Relaxed structures: amorphous Al0.7La0.3O0.91N0.39 on GaN

The learned potential PET-MAD made the insulator by melting and quenching. DFT then relaxed each cell, the stacks only partly.

A cell of the glass alone (Al35La15N20O45), relaxed in r2SCAN:
115
Lattice="11.4601 -0.1966 -0.0925 -0.1966 11.4287 -0.0185 -0.0925 -0.0185 11.6519" pbc="T T T"
Al 3.416 5.012 0.039
N 10.924 2.803 0.242
O 1.641 5.13 0.17
La 1.3 8.03 0.38
Al 9.098 3.067 0.571
O 6.102 6.938 0.574
La 6.455 9.322 0.579
Al 0.169 1.236 0.693
O 1.988 1.445 0.705
N 8.675 10.193 0.666
Al 4.942 3.316 1.178
O 6.464 4.317 1.227
O 8.265 1.657 1.33
Al 9.629 8.642 1.275
O 10.747 7.11 1.377
Al 9.158 0.143 1.836
N 4.023 4.951 1.919
Al 5.673 6.08 2.047
N 5.19 1.771 2.115
La 0.677 3.957 2.116
O 8.36 7.606 2.14
O 1.239 9.812 2.127
La 3.51 0.086 2.244
N 10.915 0.621 2.246
N 9.258 4.388 2.255
O 5.344 10.235 2.33
Al 9.586 6.303 2.448
O 2.264 7.383 2.414
Al 6.96 1.369 2.539
Al 7.496 4.119 2.668
O 10.092 9.41 2.885
O 4.868 7.417 3.003
Al -0.021 10.708 2.987
Al 3.314 6.179 3.238
O 8.012 0.05 3.279
Al 1.87 8.738 3.441
O 6.727 5.481 3.48
Al 4.864 9.089 3.56
O 7.138 2.717 3.654
O 3.266 9.61 3.928
O 11.243 3.239 4.104
La 4.592 3.113 4.218
Al 9.856 4.299 4.161
N 10.18 6.121 4.213
La 8.118 9.014 4.156
O 3.234 1.308 4.282
N 1.918 5.622 4.408
N 0.627 11.11 4.634
O 4.445 5.615 4.738
La 10.512 1.145 4.824
O 5.876 9.485 4.946
Al 0.45 6.553 4.975
O 1.019 8.322 4.995
Al 6.153 5.52 5.191
Al 2.188 0.671 5.541
O 9.103 3.736 5.669
Al 3.063 5.553 5.857
Al 0.977 9.889 5.927
La 6.499 0.427 6.005
N 6.153 3.871 6.045
O 6.84 6.846 6.038
O 8.892 8.689 6.184
O 8.96 0.149 6.28
O 1.036 1.697 6.439
O 3.172 3.898 6.514
La 9.156 6.367 6.617
O 0.174 6.155 6.717
Al 7.768 3.466 6.844
N 2.453 10.765 6.799
La 5.084 8.331 6.935
Al 4.763 3.401 7.218
N 4.808 1.607 7.279
La 0.728 3.746 7.298
N 3.357 6.648 7.292
O -0.145 9.803 7.307
Al 9.587 9.321 7.641
O 7.679 1.901 7.77
N 5.621 10.548 7.774
Al 4.074 0.038 7.88
Al 9.014 0.709 7.96
O 8.279 4.649 8.058
La 1.398 7.721 8.245
O 10.446 1.649 8.345
O 9.872 7.762 8.437
La 0.954 0.174 8.745
O 4.959 4.358 8.685
Al 3.582 5.495 8.766
N 8.652 10.436 8.89
O 1.863 5.033 8.956
O 3.599 8.843 8.953
Al 6.722 10.075 9.161
O 10.781 4.006 9.438
Al 9.044 4.373 9.613
N 3.393 0.417 9.729
O 6.164 8.389 9.74
La 6.021 1.75 9.768
O 1.304 2.439 9.767
Al 10.947 2.165 10.058
Al 10.01 7.246 10.083
O 1.354 9.532 10.088
O 0.189 6.753 10.191
Al 3.034 10.068 10.159
Al 0.705 5.054 10.275
Al 4.452 7.973 10.269
O 8.852 5.998 10.354
N 3.885 6.269 10.438
O 6.332 11.111 10.534
La 6.483 5.42 10.57
N 10.93 0.308 10.678
N 8.009 3.33 10.669
Al 9.488 10.405 10.695
Al 2.723 1.94 10.77
O 10.134 8.68 11.086
N 3.991 3.248 11.226
O 3.829 9.181 11.486

A cell of the glass alone (Al35La15N20O45), relaxed in r2SCAN:
115
Lattice="12.1311 0.0337 -0.1473 0.0337 11.5242 -0.1549 -0.1473 -0.1549 11.4591" pbc="T T T"
Al 1.34 7.962 -0.114
O 8.998 2.758 0.18
Al 2.644 3.678 0.328
La 4.636 6.531 0.276
O 6.517 8.087 0.374
La 9.804 0.392 0.499
O 7.958 5.479 0.462
O 11.742 3.946 0.604
O 11.551 9.691 0.552
O 9.451 7.766 0.809
Al 0.221 5.537 0.885
O 7.438 11.504 0.927
O 2.01 5.161 1.05
Al 4.107 10.449 0.966
N 2.322 11.093 0.979
Al 6.058 1.146 1.128
Al 7.821 7.176 1.146
Al 8.108 3.808 1.338
N 6.426 2.952 1.364
Al 0.891 10.159 1.545
O 2.416 2.544 1.587
O 1.566 8.472 1.68
O 4.404 8.938 1.935
Al 2.936 0.999 2.13
N 4.698 0.374 2.176
La 11.01 8.066 2.543
O 0.221 5.86 2.623
O 10.78 1.352 2.732
Al 7.812 11.169 2.657
N 7.063 7.069 2.788
Al 2.984 8.263 2.769
Al 1.991 5.505 2.865
O 3.346 6.588 2.875
N 9.426 10.36 2.851
La 0.12 3.037 3.026
Al 5.951 8.486 3.003
Al 6.512 2.989 3.245
N 8.058 4.106 3.235
O 0.233 10.448 3.172
O 6.556 10.11 3.391
Al 10.807 11.381 3.486
N 7.043 1.169 3.772
O 2.474 1.381 3.806
Al 8.115 5.904 3.775
O 9.835 6.473 3.814
Al 5.481 0.093 3.901
N 2.06 4.298 4.229
N 5.077 3.394 4.346
O 2.479 9.088 4.259
Al 3.297 2.989 4.401
O 4.995 8.224 4.472
O 10.919 3.83 4.687
Al 0.944 9.868 4.737
Al 10.891 5.543 4.896
La 9.107 2.18 5.043
La 5.169 5.8 5.066
O 0.402 6.276 5.181
La 9.049 9.637 5.217
N 11.555 9.065 5.26
Al 3.977 9.368 5.264
N 4.379 11.23 5.284
N 10.352 0.14 5.429
Al 2.648 0.608 5.421
O 7.54 6.347 5.401
Al 1.74 5.252 5.829
N 1.255 11.242 5.875
O 3.119 2.219 6.047
Al 11.932 7.534 6.165
O 3.207 6.131 6.307
Al 11.686 10.942 6.398
O 10.488 6.359 6.494
La 5.658 2.367 6.608
O 3.929 9.198 7.002
N 7.876 1.682 7.098
O 6.084 4.789 7.113
O 1.115 4.527 7.325
Al 4.335 10.902 7.336
La 8.281 6.916 7.444
N 8.378 9.725 7.509
N 0.707 7.48 7.846
Al 7.617 -0.001 7.94
La 2.209 2.669 8.163
N 11.461 10.528 8.187
La 3.009 7.448 8.327
N 5.893 11.238 8.287
O 4.362 3.22 8.475
Al 12.038 8.825 8.628
N 3.159 0.279 8.726
Al 5.292 4.682 8.657
La 11.494 5.582 8.683
Al 9.696 10.176 8.777
O 9.043 5.095 9.02
O 10.487 8.081 9.14
La 8.901 2.627 9.189
O 11.174 3.23 9.177
O 4.593 6.091 9.347
O 8.767 0.257 9.376
O 7.307 7.034 9.519
Al 4.683 0.189 9.79
O 6.526 4.103 9.938
La 1.285 11.353 10
O 1.045 9.083 10.116
Al 7.748 5.468 10.152
La 6.924 9.374 10.171
O 1.513 2.92 10.461
O 9.274 9.692 10.512
Al 11.898 2.752 10.69
O 2.758 7.299 10.842
O 4.684 10.331 10.825
O 5.303 1.406 10.894
O 11.636 1.074 11.034
Al 10.392 8.274 10.974
N 11.81 6.809 11.137
Al 5.56 3.134 11.168
O 4.091 4.022 11.344

A cell of the glass alone (Al35La15N20O45), relaxed in r2SCAN:
115
Lattice="11.9272 0.0727 -0.115 0.0727 12.0707 -0.1166 -0.115 -0.1166 11.5736" pbc="T T T"
Al 11.137 0.674 0.046
Al 10.973 3.18 -0.004
La 1.3 6.136 0.183
La 4.719 7.961 0.21
N 0.537 1.929 0.472
La 7.485 2.818 0.632
O 2.929 11.35 0.608
O 3.824 5.618 0.671
O 9.554 6.529 0.7
Al 10.542 8.012 0.766
O 5.888 1.063 1.13
Al 1.849 3.106 1.097
N 9.747 3.514 1.311
O 5.493 10.23 1.268
N 10.504 0.318 1.69
N 0.159 7.591 1.708
O 9.723 9.297 1.664
O 5.456 3.664 1.768
Al 3.84 10.464 1.865
Al 9.53 5.232 2.036
O 3.046 8.896 2.007
Al 4.797 2.049 2.087
O 3.041 2.175 2.054
N 1.298 4.487 2.195
Al 4.754 5.254 2.185
O 5.721 6.712 2.155
Al 10.636 10.784 2.393
La 1.385 0.356 2.457
Al 10.027 1.934 2.458
La 7.383 11.553 2.455
Al 1.4 8.674 2.579
O 8.24 1.722 2.789
N 0.44 10.232 3.056
N 8.163 5.54 3.249
Al 11.608 7.03 3.296
O 3.575 11.416 3.297
Al 9.128 8.963 3.398
N 10.839 5.397 3.457
Al 6.858 6.799 3.483
Al 0.068 3.922 3.568
Al 2.081 5.457 3.634
O 7.469 8.512 3.591
O 5.052 1.534 3.731
N 9.363 10.733 3.732
N 11.164 2.411 3.833
N 3.872 5.21 3.8
N 1.424 7.25 3.987
O 10.16 7.758 4.148
O 6.226 11.167 4.316
Al 4.679 0.02 4.537
Al 9.436 6.049 4.512
Al 0.702 10.575 4.827
La 3.624 2.972 4.9
La 8.267 2.999 4.879
O 1.392 4.281 4.914
O 1.311 0.211 5.175
N 6.074 6.88 5.243
O 6.176 3.36 5.349
Al 4.471 6.037 5.343
Al 2.203 8.058 5.397
Al 9.601 11.205 5.448
La 6.347 9.313 5.632
N 2.109 9.767 5.685
O 11.329 10.834 5.944
O 9.431 0.831 5.964
La 11.631 1.841 6.069
N 8.787 5.584 6.132
N 4.09 0.259 6.24
O 3.163 6.912 6.229
Al 2.587 11.444 6.247
O 8.489 10.179 6.374
O 4.302 4.666 6.52
Al 7.247 6.524 6.642
Al 5.854 3.904 6.94
O 2.634 2.525 7.326
O 8.651 2.905 7.322
O 7.288 8.113 7.533
Al 8.604 4.587 7.64
La 2.177 4.968 7.555
Al 3.992 1.376 7.682
Al 0.144 10.964 7.721
O 5.462 2.468 7.843
N 6.77 5.172 7.949
Al 8.7 9.247 7.861
O 1.839 11.598 7.869
O 11.311 0.551 8.214
O 0.229 3.554 8.19
O 9.737 7.818 8.169
La 8.934 0.846 8.62
Al 11.355 7.877 8.795
N 0.031 9.48 8.752
O 0.244 6.246 8.928
Al 11.279 4.78 9.067
O 9.539 5.02 9.058
N 8.967 10.475 9.212
O 3.839 5.326 9.365
Al 5.636 5.391 9.371
N 3.972 1.104 9.536
La 1.458 1.687 9.5
Al 5.486 2.191 9.579
Al 10.608 10.063 9.889
La 8.482 6.904 10.028
O 6.939 1.411 10.149
O 4.365 9.593 10.138
La 2.054 9.886 10.242
O 5.512 3.793 10.426
O 6.254 6.601 10.447
O 10.019 1.714 10.645
O 10.633 8.297 10.606
O 11.569 4.417 10.738
O 11.656 11.139 10.816
La 5.269 11.504 10.759
Al 3.859 4.392 10.898
O 2.322 7.796 10.938
O 2.431 3.45 11.068

A cell of the glass alone (Al35La15N20O45), relaxed in r2SCAN:
115
Lattice="11.703 -0.1492 -0.0311 -0.1492 11.5962 -0.276 -0.0311 -0.276 11.6997" pbc="T T T"
O 6.827 11.476 -0.094
Al 6.867 6.091 0.071
O 0.822 5.517 0.179
O 0.195 2.6 0.258
Al 9.514 7.728 0.404
O 7.762 7.5 0.634
N 4.139 1.081 0.673
La 3.862 3.613 0.877
O 6.462 2.623 0.966
Al 5.857 0.984 1.198
O 9.298 1.472 1.225
O 9.956 4.243 1.235
O 6.05 5.278 1.397
Al 10.641 2.635 1.451
Al 3.218 7.281 1.627
La 6.625 9.383 1.62
O 8.948 9.887 1.72
N 1.563 8.232 1.796
La 3.124 10.887 1.844
O 10.187 7.309 2.007
O 1.099 0.363 2.104
N 4.562 8.377 2.337
N 3.126 5.519 2.421
La 7.871 3.986 2.52
La 0.433 5.965 2.504
O 5.921 0.207 2.782
Al 9.69 8.75 2.839
O 2.413 2.843 2.908
N 11.149 2.354 3.162
La 9.946 0.088 3.287
Al 1.133 1.722 3.261
Al 1.059 9.05 3.375
O 11.101 9.611 3.428
La 5.256 6.107 3.611
Al 2.827 4.285 3.861
O 8.287 8.477 3.879
O 7.449 5.547 4.006
Al 4.175 8.972 4.046
N 2.522 10.028 4.082
O 10.566 4.948 4.304
O 0.977 7.735 4.55
Al 6.18 0.098 4.604
Al 10.32 3.122 4.646
N 7.878 11.311 4.645
O 4.337 3.902 4.695
O 8.543 3.173 4.782
N 5.552 9.95 4.768
O 1.303 1.016 4.986
N 1.741 5.218 4.95
Al 7.342 9.534 4.992
N 4.194 7.497 5.172
La 8.963 6.595 5.33
Al 2.492 6.855 5.345
Al 1.746 10.995 5.425
O 10.351 1.218 5.466
O 5.45 1.312 5.628
Al 0.106 5.234 5.669
Al 4.676 2.865 6.113
O 11.434 3.367 6.12
Al 0.222 1.792 6.222
O 0.387 9.955 6.237
Al 8.975 0.436 6.284
Al 0.547 8.154 6.288
Al 7.833 3.483 6.417
O 7.667 8.561 6.457
N 11.108 6.576 6.563
O 2.768 11.198 6.858
N 6.114 3.651 7.015
N 2.176 7.724 6.971
La 4.182 9.293 6.991
O 8.299 1.885 7.169
O 8.511 5.024 7.175
N 9.463 10.915 7.335
Al 11.307 10.738 7.531
N 3.648 2.328 7.718
N 0.508 1.011 7.811
Al 8.299 9.532 7.799
La 6.042 5.67 8.017
Al 2.38 1.02 8.136
La 6.047 1.367 8.271
Al 2.765 6.724 8.329
O 3.728 5.21 8.383
O 6.899 10.178 8.648
La 10.415 5.978 8.685
O 4.189 7.757 8.844
La 9.87 1.751 8.941
O 9.184 8.439 8.886
Al 3.663 3.556 9.106
O -0.079 10.107 9.175
O 4.694 11.222 9.45
O 1.411 6.464 9.473
O 2.304 0.763 9.909
N 10.687 3.769 9.925
Al 10.065 9.559 9.889
O 5.278 3.227 10.063
Al 6.035 10.317 10.136
N 7.819 1.668 10.168
O 5.989 6.288 10.328
N 2.43 3.745 10.495
Al 4.704 7.498 10.526
O 9.784 -0.379 10.714
Al 3.563 0.004 10.839
Al 2.224 5.542 10.808
Al 0.578 3.7 10.903
Al 6.791 2.918 10.971
O 9.817 6.175 10.979
O 5.482 8.975 11.102
O 7.813 4.38 11.234
La 1.158 8.253 11.198
Al 9.623 4.472 11.256
O 10.523 8.701 11.349
O 2.374 10.264 11.269
La 0.576 0.118 11.395
Al 8.457 0.526 11.468
N 3.312 6.82 11.481

A cell of the glass alone (Al35La15N20O45), relaxed in r2SCAN:
115
Lattice="11.5609 0.2162 0.1158 0.2162 11.5249 -0.0226 0.1158 -0.0226 11.6977" pbc="T T T"
O 6.799 8.814 0.053
Al 9.091 0.987 0.192
N 6.973 5.078 0.172
Al 0.093 0.442 0.288
Al 8.132 9.891 0.32
La 2.254 7.955 0.392
O 8.008 2.307 0.599
O 9.686 9.025 0.683
O 1.319 10.563 0.708
La 5.885 0.663 0.836
Al 0.537 4.901 0.805
La 2.947 2.913 1.248
O 3.519 0.248 1.432
O 10.267 0.503 1.544
La 8.941 4.335 1.523
Al 5.851 4.464 1.505
O 0.555 6.369 1.709
O 5.368 2.768 1.813
O 0.512 3.448 1.836
La 5.662 7.613 1.795
O 4.289 5.196 1.971
O 8.024 10.524 2.037
Al 9.098 8.996 2.497
N 7.717 7.867 2.936
O 1.936 8.269 2.928
O 4.887 9.485 2.925
O 6.86 4.876 2.966
La 0.729 10.237 2.962
Al 4.159 11.089 2.978
O 9.614 2.78 3.241
Al 1.067 6.733 3.349
O 5.462 0.43 3.355
Al 11.347 2.962 3.393
O 9.346 5.453 3.601
O 0.228 1.095 3.745
Al 4.002 5.554 3.675
Al 7.789 6.233 3.74
La 9.211 0.643 3.809
O 2.518 2.534 3.816
N 10.113 9.671 3.88
O 4.976 6.924 4.12
N 2.806 11.002 4.146
La 5.905 2.543 4.249
N 2.284 5.675 4.166
La 6.792 9.969 4.404
Al 1.85 1.059 4.533
O 0.149 3.87 4.637
Al 2.035 3.966 4.733
O 4.515 4.258 4.715
Al 10.483 5.423 4.879
N 11.397 6.979 4.86
La 3.226 8.869 5.155
Al 10.854 8.686 5.312
O 7.457 6.46 5.469
N 7.305 1.053 5.777
Al 5.735 6.938 5.755
O 0.803 9.145 5.855
N 5.669 8.783 5.978
O 10.049 0.369 6.108
O 1.45 1.24 6.224
O 2.472 4.122 6.461
Al 4.276 4.333 6.504
O 9.705 5.377 6.567
O 5.099 2.787 6.675
La 1.202 6.049 6.673
O 9.755 8.308 6.686
Al 8.621 6.848 6.759
Al 8.474 0.205 6.916
Al 11.29 1.311 6.941
N 4.89 5.964 7.048
Al 6.597 2.112 7.189
O 2.618 7.75 7.328
O 10.773 2.891 7.521
O 7.723 3.376 7.589
Al 9.368 3.926 7.651
Al 6.414 8.932 7.661
Al 2.154 0.616 7.767
N 7.716 10.344 7.842
O 3.27 10.661 7.908
N 7.75 7.629 8.137
Al 4.067 7.137 8.19
Al 9.04 9.021 8.233
N 0.393 0.245 8.347
La 1.199 9.318 8.43
O 8.912 0.832 8.566
O 2.825 1.9 8.745
O 6.199 1.404 8.852
N 5.092 8.578 8.922
O 0.24 5.21 8.955
O 3.096 5.98 9.24
O 9.239 4.485 9.326
Al 7.633 11.58 9.267
N 10.338 9.727 9.405
Al 4.219 10.147 9.4
Al 10.575 11.622 9.364
Al 4.383 1.8 9.637
La 0.625 2.632 9.621
Al 1.473 5.944 9.987
Al 10.291 5.623 10.082
La 7.214 3.416 10.212
La 6.825 7.067 10.256
O 9.487 7.117 10.37
N 4.407 0.155 10.516
N 0.767 7.578 10.469
O 2.874 9.743 10.525
N 4.684 3.396 10.586
Al 3.841 5.08 10.703
N 10.641 1.241 10.79
Al 10.576 8.437 10.787
N 8.115 11.391 11.034
N 2.072 4.773 11.348
O 4.486 6.642 11.387
O 1.728 1.323 11.533
Al 3.029 11.306 11.54
O 10.785 4.852 11.597

A cell of the glass alone (Al35La15N20O45), relaxed in r2SCAN:
115
Lattice="11.6431 0.0782 -0.2973 0.0782 11.7223 0.2585 -0.2973 0.2585 11.7234" pbc="T T T"
O 11.44 2 0.042
N 5.306 5.895 0.036
N 4.389 0.081 0.163
O 11.084 6.058 0.389
Al 1.176 6.51 0.384
La 1.848 0.725 0.508
O 2.25 10.109 0.541
O 7.309 4.098 0.621
N 2.253 4.979 0.647
La 8.86 2.172 0.745
Al 4.008 9.978 0.705
Al 7.079 5.874 0.865
O 6.646 7.991 0.956
Al 5.845 3.219 1.091
Al 3.943 5.362 1.211
Al 9.704 7.069 1.24
Al 0.816 9.344 1.194
O 6.958 10.753 1.228
N 9.391 8.92 1.264
Al 5.676 0.275 1.424
Al 9.999 10.725 1.508
N 6.708 1.775 1.803
Al 7.554 9.166 1.842
N 1.389 7.726 1.891
La 0.578 3.723 2.148
O 0.1 10.664 2.17
O 4.838 4.142 2.275
O 4.026 9.302 2.435
O 4.07 6.487 2.603
O 7.026 5.953 2.651
N 1.603 1.767 2.828
O 10.274 2.709 2.752
Al 3.011 7.874 2.821
O 9.325 11.627 2.845
O 9.711 6.571 2.916
O 5.025 0.35 3.105
Al 5.47 5.516 3.251
Al 6.488 1.406 3.521
La 11.392 0.764 3.687
N 7.5 9.267 3.693
Al 8.51 10.725 4.196
La 3.347 2.235 4.344
La -0.045 7.344 4.26
O 0.267 5.027 4.354
O 5.862 2.696 4.539
La 5.364 10.097 4.525
La 8.035 7.001 4.647
La 9.902 3.952 4.672
O 2.715 7.498 4.708
N 7.202 0.346 4.867
O 2.792 4.53 4.939
N 5.49 5.614 5.028
Al 3.733 5.974 5.355
O 8.012 4.731 5.544
N 9.767 10.763 5.502
O 0.729 9.38 5.618
Al 6.391 4.099 5.656
Al 1.213 4.333 5.733
O 10.19 7.02 5.723
O 9.473 1.882 5.918
N 0.487 2.686 5.926
N 4.257 0.698 6.025
Al 5.941 1.378 5.971
Al 8.649 0.316 6.08
Al 2.249 8.673 6.134
O 3.713 9.574 6.126
Al 11.252 10.322 6.437
Al 11.017 1.929 6.811
O 0.065 0.169 7.011
N 6.345 2.798 7.038
O 3.806 6.284 7.083
O 1.179 5.323 7.23
Al 4.407 10.885 7.237
N 5.994 9.87 7.383
O 3.332 3.528 7.502
O 2.019 8.144 7.79
La 11.335 7.168 7.928
Al 2.792 5.139 7.953
O 11.219 9.547 8.026
Al 4.918 3.114 8.137
O 8.303 11.736 8.052
La 2.233 1.261 8.194
La 4.572 8.188 8.239
O 3.246 10.729 8.529
N 10.517 2.196 8.571
Al 7.224 10.385 8.652
La 7.934 2.772 8.849
O 4.356 1.712 9.06
O 5.839 4.307 9.117
O 9.324 6.538 9.237
La 10.553 11.569 9.36
O 3.225 5.215 9.67
O 8.568 9.196 9.663
O 6.247 7.636 9.781
La 1.724 9.489 9.871
Al 7.991 7.521 9.96
Al 11.154 2.953 10.112
O 6.448 10.703 10.137
O 1.129 11.879 10.152
O 1.295 3.097 10.305
Al 4.893 4.873 10.437
O 0.847 7.254 10.411
O 9.748 4.043 10.535
Al 4.892 1.657 10.714
N 6.805 1.718 10.691
Al 9.621 5.74 10.812
Al 2.497 4.162 10.954
O 3.97 9 11.133
O 11.151 9.611 11.126
Al 9.37 9.661 11.199
Al 5.327 7.927 11.337
Al 7.252 11.665 11.292
N 4.234 3.367 11.424
N 9.109 11.508 11.519
N 8.279 6.699 11.63
